Relaxed structures from a DFT study of an O vacancy holding one H in amorphous InGaZnO4 of low density (4.75 g/cm³)

They can include metastable forms and reference structures, such as a clean host or a free molecule. Learned potentials proposed many of the starting structures, and made any amorphous part.

A periodic cell (Ga24HIn24O95Zn24, charge -1), relaxed in HSE06:
168
Lattice="13.8357 0 0 0 13.8357 0 0 0 13.8357" pbc="T T T"
O 8.55 8.584 0.105
O 6.936 5.108 0.164
O 5.325 11.422 0.222
O 13.287 10.233 0.257
In 2.832 7.309 0.367
O 11.769 7.882 0.589
O 3.035 9.497 0.628
Zn 1.395 10.567 0.555
O 10.236 11.241 0.697
Zn 8.699 4.572 0.811
O 0.825 7.425 0.752
Ga 8.642 10.27 0.971
O 9.746 6.112 1.243
In 11.523 9.781 1.324
O 8.814 2.82 1.602
Zn 5.783 5.503 1.575
Zn 8.049 13.368 1.72
O 13.262 5.352 1.795
O 4.15 6.674 1.771
Zn 8.489 7.526 1.881
Zn 11.535 6.198 1.979
O 7.59 11.38 1.974
Ga 5.777 11.771 1.962
O 6.082 13.562 2.211
O 9.578 9.239 2.433
O 1.237 10.872 2.542
Zn 0.628 6.675 2.582
O 7.041 6.631 2.668
O 4.704 4.346 2.959
O 12.061 10.425 3.226
O 4.575 11.186 3.17
O 8.779 0.422 3.293
Ga 8.454 2.295 3.267
Ga 3.837 5.903 3.425
Ga 13.796 10.001 3.528
Ga 2.795 10.994 3.51
O 6.646 2.296 3.567
Ga 5.962 0.61 3.781
O 11.206 6.653 3.849
O 0.15 8.182 3.752
O 2.106 6.246 3.996
In 10.26 10.112 4.242
Ga 5.065 3.176 4.343
O 4.401 1.347 4.368
Ga 6.602 6.941 4.399
O 3.065 9.37 4.35
O 6.496 8.754 4.609
Zn 4.896 9.795 4.715
O 9.147 3.088 4.839
Zn 9.667 6.885 4.839
O 2.367 12.32 4.77
Ga 8.597 13.303 4.849
O 4.896 6.415 4.878
Zn 12.654 7.157 4.893
O 8.823 11.484 4.919
Zn 3.288 0.116 5.326
O 8.043 6.041 5.282
O 6.802 13.579 5.251
In 1.725 8.202 5.351
O 0.343 10.242 5.359
O 3.545 3.8 5.545
O 9.29 8.745 5.478
O 1.702 1.296 5.601
O 13.34 13.13 5.648
O 12.485 2.236 5.679
O 6.238 3.902 5.693
Zn 1.871 5.308 5.711
O 9.995 0.168 5.834
Ga 8.026 4.239 5.812
In 7.558 9.997 5.827
Ga 0.956 11.931 5.838
Zn 10.468 2.093 5.878
Ga 13.81 1.049 6.066
O 0.34 6.704 6.112
O 5.761 10.955 6.104
O 11.231 10.699 6.157
In 11.409 12.679 6.38
Ga 2.47 2.675 6.528
O 11.778 8.055 6.474
Zn 12.986 3.847 6.607
In 4.962 5.195 6.72
Zn 12.829 9.719 6.715
Ga 5.92 12.679 6.683
O 1.068 3.914 6.92
O 4.328 13.505 6.963
O 11.649 5.091 7.087
O 2.508 8.86 7.182
O 3.007 5.85 7.296
In 10.067 8.926 7.485
O 8.595 4.211 7.583
O 5.594 7.084 7.617
O 1.082 11.735 7.632
O 10.638 2.476 7.844
In 12.8 6.805 7.804
O 7.972 9.567 7.87
O 13.823 1.118 7.971
O 3.103 1.984 8.081
H 9.516 7.32 8.119
O 7.089 12.673 8.116
Ga 10.38 4.257 8.194
Zn 11.979 1.377 8.307
In 3.712 7.639 8.27
O 11.748 13.276 8.341
O 13.522 9.011 8.401
Zn 1.464 9.945 8.401
O 5.329 4.025 8.482
In 1.771 5.073 8.823
In 6.992 7.873 8.947
In 0.258 13.131 8.922
In 3.675 13.799 8.899
O 10.91 10.148 9.012
O 13.666 5.491 9.164
Zn 7.912 11.025 9.153
Ga 4.084 2.965 9.296
In 7.277 4.006 9.306
O 3.843 11.648 9.307
Ga 7.722 13.696 9.512
O 7.744 6.057 9.552
O 11.667 7.453 9.577
O 7.537 1.667 9.695
O 2.462 6.866 9.776
Ga 12.319 9.212 9.825
O 10.633 4.842 9.911
O 4.976 8.542 9.888
In 11.079 12.049 9.883
O 9.054 12.472 9.959
O 1.966 13.451 10.047
Ga 4.886 10.425 10.12
O 4.65 1.444 10.181
O 2.83 3.969 10.202
In 9.587 6.791 10.173
O 13.214 11.766 10.161
O 1.801 9.704 10.311
O 8.318 8.466 10.538
O 6.614 10.724 10.54
In 12.534 5.988 10.849
Ga 1.735 7.998 11.017
In 2.348 11.631 11.015
Ga 6.268 1.482 11.111
O 6.622 13.504 11.105
Ga 4.872 7.583 11.598
O 12.427 9.494 11.598
Zn 3.263 5.049 11.743
O 5.048 5.797 11.652
O 0.236 7.215 11.803
O 4.202 10.949 11.818
O 11.353 12.512 11.922
O 10.552 6.454 11.971
In 6.894 4.367 12.113
Zn 10.646 4.437 12.212
O 3.162 7.981 12.225
Zn 7.666 9.12 12.202
In 13.107 11.358 12.258
In 6.329 11.915 12.292
O 12.629 4.646 12.418
O 6.547 2.301 12.678
O 5.727 8.761 12.738
O 9.073 3.676 12.802
O 1.259 11.704 12.754
O 8.095 11.026 12.934
In 9.641 12.452 12.951
Zn 13.232 8.388 13.187
O 2.24 5.353 13.297
Ga 4.4 9.934 13.386
Zn 10.092 7.365 13.545
Zn 8.302 2.023 13.655
In 0.221 5.481 13.698
O 8.596 0.105 13.815

A periodic cell (Ga24HIn24O95Zn24, charge +1), relaxed in r2SCAN:
168
Lattice="13.8357 0 0 0 13.8357 0 0 0 13.8357" pbc="T T T"
O 6.957 5.257 0.249
O 8.585 8.565 0.157
O 5.306 11.466 0.194
O 13.261 10.245 0.32
In 2.873 7.352 0.42
O 11.765 7.868 0.546
Zn 1.354 10.564 0.581
O 10.239 11.227 0.638
O 3.014 9.547 0.661
O 0.851 7.503 0.79
Zn 8.654 4.6 0.926
Ga 8.662 10.269 1.002
O 9.8 6.098 1.217
In 11.51 9.757 1.364
O 8.765 2.798 1.538
Zn 5.78 5.565 1.649
Zn 8.05 13.42 1.635
O 13.297 5.4 1.827
O 4.185 6.743 1.857
Zn 8.563 7.518 1.93
O 7.608 11.436 1.921
Ga 5.786 11.807 1.93
Zn 11.589 6.265 1.967
O 6.094 13.611 2.131
O 9.578 9.247 2.483
O 1.243 10.881 2.547
Zn 0.652 6.712 2.616
O 7.098 6.641 2.701
O 4.766 4.394 3.014
O 8.801 0.403 3.236
Ga 8.471 2.262 3.217
O 12.07 10.426 3.246
O 4.623 11.247 3.188
Ga 3.865 5.936 3.493
Ga 13.807 10.014 3.544
Ga 2.831 10.994 3.464
O 6.672 2.301 3.57
Ga 5.96 0.608 3.727
O 11.225 6.835 3.813
O 0.164 8.191 3.779
O 2.134 6.264 4.042
O 4.413 1.354 4.336
O 3.127 9.373 4.308
In 10.312 10.061 4.336
Ga 5.108 3.166 4.354
Ga 6.618 6.995 4.413
O 6.524 8.798 4.63
O 9.213 3.118 4.736
Zn 4.922 9.845 4.748
O 2.394 12.311 4.735
Zn 9.695 6.957 4.825
Ga 8.601 13.281 4.795
Zn 12.666 7.186 4.937
O 8.845 11.474 4.93
O 4.941 6.427 4.961
Zn 3.28 0.111 5.236
O 6.799 13.566 5.194
O 8.08 6.102 5.266
In 1.762 8.27 5.359
O 0.387 10.216 5.386
O 1.717 1.311 5.534
O 12.487 2.205 5.644
O 3.631 3.772 5.57
Ga 8.095 4.296 5.646
O 13.376 13.121 5.635
Zn 1.885 5.353 5.742
O 9.319 8.729 5.658
O 9.963 0.198 5.812
Zn 10.489 2.093 5.801
O 6.33 3.843 5.759
Ga 0.989 11.92 5.816
In 7.61 10.006 5.878
Ga 0.005 1.034 6.036
O 0.392 6.749 6.123
O 11.316 10.752 6.102
O 5.788 10.944 6.173
In 11.415 12.721 6.322
Ga 2.496 2.656 6.492
Zn 13.062 3.835 6.465
O 11.734 7.999 6.6
Ga 5.893 12.708 6.623
In 4.986 5.125 6.739
Zn 12.765 9.716 6.736
O 1.103 3.912 6.884
O 11.768 5.116 6.914
O 4.297 13.524 6.909
O 2.682 8.851 7.169
O 8.703 4.355 7.436
O 3.034 5.764 7.351
O 1.24 11.815 7.611
O 10.578 2.478 7.796
In 12.936 6.811 7.813
O 5.651 6.895 7.8
In 9.961 8.554 7.777
O 13.817 1.118 7.942
Ga 10.526 4.303 8.025
O 7.937 9.553 7.977
O 3.002 1.937 8.087
O 7.037 12.759 8.092
Zn 11.978 1.415 8.219
In 3.697 7.534 8.335
O 13.719 9.081 8.283
Zn 1.686 10.019 8.34
O 11.759 13.276 8.341
O 5.333 3.839 8.497
In 7.349 3.563 8.788
In 3.505 13.695 8.805
In 1.751 4.97 8.857
In 0.172 13.077 8.867
In 6.881 7.997 9.003
O 11.011 10.037 9.037
Zn 7.805 11.137 9.04
O 13.646 5.435 9.191
O 3.677 11.526 9.222
Ga 4.011 2.853 9.317
Ga 7.685 13.711 9.517
O 7.451 1.685 9.661
O 10.76 4.972 9.692
O 12.043 7.629 9.698
Ga 12.75 9.573 9.798
In 11.007 11.979 9.808
O 2.452 6.75 9.853
H 11.136 7.867 9.938
O 4.892 8.532 9.9
O 8.999 12.48 9.934
Ga 4.8 10.411 10.082
O 13.195 11.551 10.069
O 1.853 13.403 10.053
O 4.574 1.314 10.164
In 9.201 6.36 10.174
O 2.851 3.918 10.255
O 7.708 4.893 10.296
O 1.709 9.621 10.316
O 6.564 10.678 10.438
In 12.468 5.895 10.883
O 7.648 7.735 10.897
In 2.246 11.572 11.021
Ga 6.138 1.449 11.115
Ga 1.721 7.921 11.07
O 6.665 13.527 11.136
Ga 4.929 7.585 11.636
O 12.571 9.475 11.619
Zn 3.247 5.087 11.745
O 5.083 5.777 11.662
O 4.17 10.971 11.784
O 11.323 12.498 11.833
O 10.458 6.441 11.87
O 0.244 7.086 11.879
In 6.892 4.625 12.18
O 3.189 7.965 12.238
In 6.321 11.85 12.239
In 13.035 11.371 12.339
Zn 7.593 9.001 12.352
O 6.552 2.545 12.45
O 12.566 4.677 12.567
Zn 10.683 4.511 12.653
O 9.023 3.784 12.836
O 5.671 8.79 12.822
O 1.202 11.707 12.776
O 8.087 10.943 12.856
In 9.598 12.433 12.892
Zn 13.271 8.4 13.198
O 2.307 5.386 13.344
Ga 4.347 9.988 13.392
Zn 10.104 7.363 13.486
Zn 8.311 2.079 13.553
O 8.537 0.148 13.697
In 0.273 5.558 13.722

A periodic cell (Ga24HIn24O95Zn24, charge +1), relaxed in HSE06:
168
Lattice="13.8357 0 0 0 13.8357 0 0 0 13.8357" pbc="T T T"
O 8.588 8.573 0.149
O 5.319 11.466 0.174
O 6.959 5.232 0.253
O 13.258 10.256 0.299
In 2.86 7.343 0.41
O 11.765 7.884 0.556
O 2.995 9.538 0.606
Zn 1.351 10.602 0.572
O 10.238 11.222 0.657
O 0.853 7.467 0.787
Zn 8.667 4.591 0.919
Ga 8.667 10.259 1.014
O 9.799 6.099 1.218
In 11.52 9.765 1.357
O 8.785 2.797 1.558
Zn 5.776 5.569 1.648
Zn 8.056 13.41 1.651
O 13.293 5.386 1.823
O 4.16 6.729 1.846
Zn 8.553 7.513 1.912
O 7.596 11.426 1.904
Ga 5.78 11.811 1.915
Zn 11.58 6.249 1.992
O 6.096 13.604 2.141
O 9.576 9.251 2.489
O 1.241 10.876 2.547
Zn 0.657 6.696 2.618
O 7.079 6.664 2.699
O 4.754 4.388 3.013
O 4.607 11.227 3.15
Ga 8.475 2.263 3.229
O 12.068 10.397 3.239
O 8.796 0.404 3.252
Ga 3.863 5.93 3.491
Ga 13.806 10.007 3.542
Ga 2.821 11.004 3.473
O 6.676 2.305 3.571
Ga 5.969 0.618 3.727
O 11.228 6.787 3.843
O 0.169 8.187 3.781
O 2.14 6.264 4.051
O 4.418 1.354 4.327
O 3.117 9.395 4.329
In 10.3 10.08 4.328
Ga 5.103 3.167 4.352
Ga 6.621 6.986 4.418
O 6.521 8.783 4.663
Zn 4.931 9.854 4.726
O 2.379 12.324 4.729
O 9.207 3.114 4.75
Ga 8.6 13.284 4.809
Zn 9.709 6.968 4.871
Zn 12.668 7.195 4.945
O 8.83 11.473 4.923
O 4.946 6.409 4.955
Zn 3.269 0.13 5.237
O 6.8 13.582 5.2
O 8.086 6.09 5.255
In 1.756 8.28 5.356
O 0.38 10.22 5.377
O 1.713 1.328 5.553
O 12.499 2.212 5.631
O 3.635 3.768 5.58
O 13.377 13.131 5.636
Ga 8.093 4.291 5.659
O 9.328 8.751 5.668
O 9.973 0.189 5.813
Zn 10.502 2.09 5.8
O 6.327 3.852 5.753
Zn 1.892 5.363 5.757
Ga 0.98 11.92 5.811
In 7.608 10.007 5.875
Ga 0.002 1.041 6.042
O 0.4 6.766 6.137
O 11.329 10.779 6.062
O 5.803 10.967 6.144
In 11.428 12.731 6.323
Ga 2.491 2.671 6.506
Zn 13.061 3.837 6.463
O 11.726 7.996 6.613
Ga 5.883 12.722 6.62
In 4.99 5.119 6.74
Zn 12.745 9.716 6.73
O 1.103 3.923 6.898
O 11.773 5.12 6.936
O 4.284 13.523 6.914
O 2.669 8.841 7.168
O 3.052 5.751 7.364
O 8.7 4.34 7.452
O 1.214 11.801 7.604
O 10.608 2.491 7.793
In 12.937 6.814 7.814
O 5.648 6.893 7.811
In 9.938 8.531 7.793
O 13.8 1.097 7.946
Ga 10.529 4.306 8.037
O 7.91 9.553 7.967
O 3.015 1.949 8.092
O 7.008 12.777 8.097
Zn 11.962 1.389 8.264
In 3.7 7.536 8.315
O 13.695 9.093 8.289
Zn 1.661 10.003 8.341
O 11.747 13.262 8.341
O 5.351 3.838 8.5
In 7.356 3.576 8.817
In 3.515 13.711 8.812
In 1.758 4.993 8.869
In 0.175 13.066 8.863
In 6.866 8.012 8.996
O 10.99 10.04 9.03
Zn 7.78 11.148 9.026
O 13.657 5.449 9.19
O 3.703 11.563 9.246
Ga 4.02 2.865 9.317
Ga 7.683 13.721 9.51
O 7.448 1.692 9.663
O 10.759 4.967 9.706
O 12.048 7.621 9.694
O 2.425 6.796 9.802
Ga 12.714 9.576 9.79
In 10.994 11.978 9.807
H 11.127 7.828 9.878
O 4.889 8.533 9.898
O 9.001 12.492 9.879
O 1.854 13.399 10.034
Ga 4.792 10.412 10.093
O 13.17 11.564 10.059
O 4.577 1.326 10.168
In 9.211 6.358 10.188
O 2.867 3.94 10.25
O 7.722 4.894 10.324
O 1.735 9.643 10.323
O 6.554 10.684 10.438
In 12.49 5.903 10.88
O 7.684 7.761 10.855
In 2.259 11.591 11.022
Ga 6.139 1.444 11.118
Ga 1.718 7.932 11.055
O 6.677 13.529 11.14
Ga 4.912 7.571 11.627
O 12.578 9.486 11.607
O 5.093 5.766 11.678
Zn 3.269 5.039 11.797
O 4.165 10.971 11.787
O 11.308 12.476 11.833
O 10.469 6.431 11.873
O 0.249 7.097 11.874
In 6.896 4.604 12.194
O 3.177 7.906 12.227
In 6.337 11.849 12.228
Zn 7.591 9 12.345
In 13.039 11.372 12.317
O 6.553 2.54 12.449
O 12.592 4.671 12.542
Zn 10.701 4.49 12.608
O 9.043 3.765 12.842
O 5.661 8.783 12.799
O 8.1 10.959 12.841
O 1.19 11.739 12.755
In 9.616 12.427 12.925
Zn 13.266 8.398 13.195
O 2.294 5.353 13.366
Ga 4.356 9.991 13.386
Zn 10.118 7.357 13.494
Zn 8.342 2.069 13.569
O 8.575 0.141 13.719
In 0.272 5.531 13.732

A periodic cell (Ga24HIn24O95Zn24, charge +1), relaxed in r2SCAN:
168
Lattice="13.8357 0 0 0 13.8357 0 0 0 13.8357" pbc="T T T"
O 8.6 8.575 0.169
O 5.325 11.459 0.21
O 6.991 5.259 0.301
O 13.281 10.245 0.272
In 2.88 7.346 0.428
O 11.79 7.878 0.587
Zn 1.377 10.562 0.569
O 3.039 9.537 0.664
O 10.238 11.261 0.69
O 0.859 7.482 0.792
Zn 8.737 4.606 0.897
Ga 8.668 10.276 1.014
O 9.805 6.123 1.251
In 11.531 9.789 1.348
O 8.791 2.806 1.515
Zn 8.056 13.406 1.636
Zn 5.804 5.569 1.694
O 13.316 5.374 1.813
O 4.181 6.723 1.872
Zn 8.569 7.535 1.944
O 7.608 11.431 1.947
Ga 5.787 11.808 1.947
Zn 11.609 6.247 1.963
O 6.101 13.613 2.141
O 9.598 9.252 2.487
O 1.251 10.867 2.545
Zn 0.655 6.697 2.614
O 7.091 6.686 2.724
O 4.788 4.401 3.053
O 8.813 0.422 3.219
Ga 8.487 2.278 3.2
O 12.095 10.435 3.239
O 4.614 11.258 3.204
Ga 3.866 5.935 3.518
Ga 2.824 11 3.482
O 6.69 2.319 3.576
Ga 13.821 10.003 3.554
Ga 5.98 0.622 3.729
O 11.24 6.759 3.82
O 0.176 8.18 3.783
O 2.135 6.262 4.067
O 4.428 1.358 4.34
In 10.332 10.08 4.319
Ga 5.119 3.163 4.383
Ga 6.619 7.019 4.437
O 3.115 9.389 4.351
O 9.225 3.128 4.729
O 6.495 8.815 4.665
Zn 9.699 6.959 4.8
Zn 4.906 9.877 4.778
O 2.387 12.313 4.76
Ga 8.625 13.312 4.785
Zn 12.671 7.174 4.927
O 8.873 11.504 4.908
O 4.945 6.435 4.986
Zn 3.284 0.119 5.24
O 6.828 13.596 5.201
O 8.082 6.11 5.274
In 1.754 8.253 5.379
O 0.379 10.206 5.403
O 1.72 1.32 5.546
O 3.64 3.773 5.593
Ga 8.106 4.305 5.633
O 9.299 8.742 5.598
O 13.385 13.123 5.646
O 12.487 2.217 5.705
O 9.989 0.213 5.799
Zn 10.488 2.112 5.828
O 6.346 3.825 5.813
Zn 1.858 5.361 5.769
In 7.615 10.06 5.836
Ga 0.987 11.91 5.846
Ga 0.009 1.036 6.057
O 0.36 6.733 6.145
O 11.31 10.742 6.117
O 5.795 10.989 6.169
In 11.42 12.717 6.327
Ga 2.493 2.663 6.509
O 11.721 8.005 6.54
Zn 13.043 3.837 6.566
Ga 5.921 12.745 6.637
In 4.975 5.139 6.748
Zn 12.772 9.704 6.748
O 1.101 3.916 6.913
O 4.329 13.57 6.903
O 11.717 5.076 7.054
O 2.591 8.821 7.228
O 8.693 4.322 7.435
O 3.028 5.79 7.366
O 1.196 11.765 7.642
In 9.971 8.611 7.687
O 10.545 2.439 7.845
In 12.874 6.806 7.834
O 5.665 6.86 7.881
O 7.952 9.611 7.923
O 13.832 1.125 7.962
O 3.007 1.946 8.1
O 7.078 12.788 8.097
Zn 11.986 1.409 8.224
Ga 10.475 4.251 8.155
O 11.761 13.284 8.324
In 3.709 7.556 8.364
O 13.577 9.027 8.382
Zn 1.521 9.957 8.389
O 5.314 3.856 8.511
In 7.313 3.438 8.647
In 3.553 13.726 8.808
In 1.744 4.992 8.871
In 0.195 13.093 8.901
In 6.938 8.059 8.969
O 10.865 10.086 9.025
Zn 7.89 11.158 9.046
O 13.649 5.448 9.223
Ga 3.993 2.869 9.338
O 3.796 11.62 9.25
O 11.713 7.478 9.546
Ga 7.709 13.709 9.548
O 7.48 1.691 9.701
Ga 12.378 9.268 9.813
In 11.064 12.015 9.833
O 10.553 4.85 9.87
O 2.521 6.729 9.92
O 4.944 8.563 9.893
H 6.618 5.411 10.008
In 9.537 6.748 10.021
O 9.042 12.51 9.962
O 1.901 13.429 10.049
Ga 4.87 10.444 10.075
O 13.198 11.614 10.096
O 4.598 1.343 10.169
O 7.441 4.922 10.194
O 2.846 3.935 10.266
O 1.869 9.639 10.299
O 6.64 10.678 10.437
O 7.749 7.757 10.85
In 12.52 6.072 10.897
In 2.327 11.604 11.002
Ga 6.14 1.445 11.143
Ga 1.792 7.971 11.077
O 6.666 13.527 11.148
O 5.164 5.801 11.597
Ga 4.987 7.617 11.63
O 12.442 9.432 11.613
Zn 3.266 5.184 11.687
O 4.238 10.97 11.79
O 10.465 6.521 11.885
O 0.287 7.196 11.866
O 11.353 12.498 11.869
In 13.087 11.329 12.25
Zn 10.614 4.536 12.273
In 6.927 4.585 12.258
O 3.254 7.974 12.256
Zn 7.656 9 12.333
In 6.354 11.84 12.255
O 6.543 2.524 12.494
O 12.558 4.743 12.483
O 1.253 11.656 12.743
O 8.986 3.795 12.763
O 5.733 8.801 12.822
O 8.12 10.947 12.876
In 9.632 12.437 12.909
Zn 13.28 8.404 13.226
O 2.311 5.415 13.297
Ga 4.379 9.976 13.397
Zn 10.126 7.371 13.525
Zn 8.322 2.068 13.555
O 8.539 0.142 13.698
In 0.27 5.535 13.702

A periodic cell (Ga24HIn24O95Zn24, charge +1), relaxed in HSE06:
168
Lattice="13.8357 0 0 0 13.8357 0 0 0 13.8357" pbc="T T T"
O 8.616 8.579 0.154
O 5.336 11.45 0.192
O 7.001 5.228 0.309
O 13.283 10.261 0.261
In 2.856 7.334 0.418
O 11.802 7.891 0.605
O 3.013 9.526 0.607
Zn 1.379 10.618 0.567
O 10.241 11.251 0.702
O 0.852 7.422 0.806
Zn 8.774 4.594 0.87
Ga 8.675 10.264 1.019
O 9.809 6.127 1.254
In 11.54 9.795 1.343
O 8.825 2.804 1.522
Zn 8.059 13.396 1.643
Zn 5.798 5.57 1.687
O 13.307 5.346 1.846
O 4.152 6.708 1.854
Zn 8.55 7.525 1.913
O 7.598 11.419 1.925
Ga 5.782 11.805 1.931
Zn 11.598 6.229 2.001
O 6.101 13.601 2.145
O 9.593 9.255 2.49
Zn 0.659 6.676 2.637
O 1.25 10.867 2.55
O 7.062 6.714 2.714
O 4.763 4.393 3.039
O 8.803 0.42 3.227
Ga 8.49 2.278 3.197
O 12.091 10.41 3.233
O 4.6 11.232 3.165
Ga 3.857 5.929 3.508
Ga 2.816 11.012 3.495
O 6.691 2.324 3.557
Ga 13.819 10.002 3.556
Ga 5.989 0.631 3.721
O 0.178 8.181 3.795
O 11.244 6.711 3.862
O 2.137 6.262 4.077
O 4.432 1.358 4.323
In 10.317 10.1 4.307
Ga 5.106 3.163 4.367
Ga 6.615 7.009 4.435
O 3.103 9.409 4.37
O 9.213 3.121 4.733
O 6.49 8.796 4.701
Zn 9.706 6.967 4.838
Zn 4.914 9.881 4.755
O 2.375 12.331 4.754
Ga 8.622 13.311 4.791
Zn 12.671 7.192 4.947
O 8.853 11.5 4.902
O 4.945 6.416 4.972
Zn 3.272 0.144 5.24
O 6.829 13.614 5.201
O 8.081 6.094 5.254
In 1.747 8.269 5.383
O 0.373 10.219 5.398
O 1.71 1.338 5.566
O 3.631 3.766 5.596
Ga 8.092 4.294 5.633
O 9.312 8.761 5.605
O 13.381 13.138 5.643
O 12.491 2.234 5.696
O 9.998 0.202 5.789
Zn 10.495 2.106 5.82
O 6.329 3.835 5.781
Zn 1.859 5.368 5.784
In 7.611 10.055 5.838
Ga 0.978 11.922 5.84
Ga 13.834 1.048 6.063
O 11.32 10.763 6.077
O 5.809 11.01 6.136
O 0.369 6.751 6.166
In 11.43 12.722 6.323
Ga 2.48 2.679 6.528
Zn 13.034 3.838 6.587
O 11.723 8.005 6.567
Ga 5.915 12.757 6.627
In 4.971 5.128 6.735
Zn 12.757 9.714 6.751
O 1.097 3.931 6.937
O 4.319 13.57 6.904
O 11.717 5.076 7.115
O 2.597 8.824 7.221
O 8.667 4.297 7.44
O 3.044 5.782 7.372
O 1.181 11.775 7.634
In 9.958 8.603 7.689
O 10.555 2.446 7.84
In 12.881 6.808 7.849
O 5.666 6.859 7.874
O 7.922 9.595 7.917
O 13.801 1.113 7.966
O 3.006 1.948 8.108
O 7.051 12.797 8.098
Ga 10.447 4.245 8.169
Zn 11.952 1.375 8.266
In 3.721 7.56 8.333
O 11.741 13.265 8.318
O 13.582 9.05 8.383
Zn 1.53 9.966 8.386
O 5.313 3.834 8.481
In 7.302 3.44 8.675
In 3.567 13.733 8.81
In 1.758 5.025 8.887
In 0.207 13.099 8.901
In 6.932 8.043 8.967
O 10.879 10.085 9.009
Zn 7.857 11.158 9.028
O 13.671 5.474 9.247
Ga 3.993 2.872 9.335
O 3.817 11.644 9.271
Ga 7.709 13.706 9.54
O 11.767 7.472 9.575
O 7.475 1.684 9.699
Ga 12.387 9.279 9.808
In 11.058 12.007 9.83
O 10.459 4.827 9.89
O 2.504 6.789 9.863
O 4.948 8.554 9.892
O 9.044 12.506 9.904
In 9.613 6.807 10.01
O 1.914 13.433 10.035
H 6.518 5.353 10.065
Ga 4.857 10.434 10.087
O 13.188 11.66 10.1
O 4.604 1.352 10.173
O 7.355 4.886 10.225
O 2.866 3.961 10.26
O 1.89 9.683 10.305
O 6.625 10.681 10.437
O 7.805 7.779 10.805
In 12.614 6.138 10.947
In 2.34 11.636 11.016
Ga 6.145 1.43 11.147
Ga 1.816 8.007 11.055
O 6.679 13.518 11.15
O 5.16 5.784 11.628
Ga 4.972 7.597 11.625
O 12.457 9.457 11.601
Zn 3.285 5.119 11.756
O 4.231 10.965 11.793
O 10.512 6.541 11.871
O 0.331 7.259 11.878
O 11.336 12.48 11.866
Zn 10.595 4.527 12.078
In 13.09 11.34 12.237
In 6.367 11.829 12.244
In 6.937 4.544 12.283
O 3.251 7.922 12.252
Zn 7.661 8.992 12.323
O 6.55 2.498 12.502
O 12.593 4.754 12.461
O 1.24 11.705 12.734
O 9.008 3.786 12.75
O 5.729 8.791 12.798
O 8.133 10.958 12.862
In 9.648 12.428 12.937
O 2.286 5.372 13.329
Zn 13.302 8.413 13.253
Ga 4.387 9.97 13.391
Zn 10.159 7.353 13.531
Zn 8.368 2.059 13.561
O 8.582 0.136 13.715
In 0.261 5.471 13.753
